Relaxed structures from a DFT study of a free-standing 0.57 nm diameter [111] nanowire of Cu (Fm-3m); 14 atoms per repeat

They can include metastable forms, forms that only their symmetry keeps from distorting, and reference structures, such as a clean host or a free molecule. Many lattices were held, and may come from another functional.

A wire (14 Cu atoms), relaxed in PBEsol:
14
Lattice="6.1932 0 0 0 16.3 0 0 -8.15 14.1162" pbc="T F F"
Cu 2.09 2.316 5.239
Cu 4.074 3.695 5.323
Cu 6.058 5.067 5.34
Cu 1.972 4.516 6.294
Cu 4.103 1.62 6.446
Cu 0 2.907 6.384
Cu 4.074 5.767 6.518
Cu 2.12 2.383 7.598
Cu 0 5.243 7.732
Cu 2.09 6.53 7.671
Cu 4.221 3.634 7.822
Cu 0.135 3.083 8.776
Cu 2.12 4.455 8.793
Cu 4.103 5.834 8.877

A wire (14 Cu atoms), relaxed in r2SCAN:
14
Lattice="6.1932 0 0 0 16.3 0 0 -8.15 14.1162" pbc="T F F"
Cu 2.09 2.308 5.24
Cu 4.071 3.694 5.309
Cu 6.052 5.07 5.335
Cu 1.964 4.518 6.291
Cu 4.103 1.616 6.438
Cu 0 2.9 6.38
Cu 4.07 5.78 6.513
Cu 2.123 2.37 7.603
Cu 0 5.25 7.736
Cu 2.09 6.534 7.678
Cu 4.23 3.632 7.826
Cu 0.141 3.08 8.781
Cu 2.123 4.456 8.807
Cu 4.103 5.843 8.876
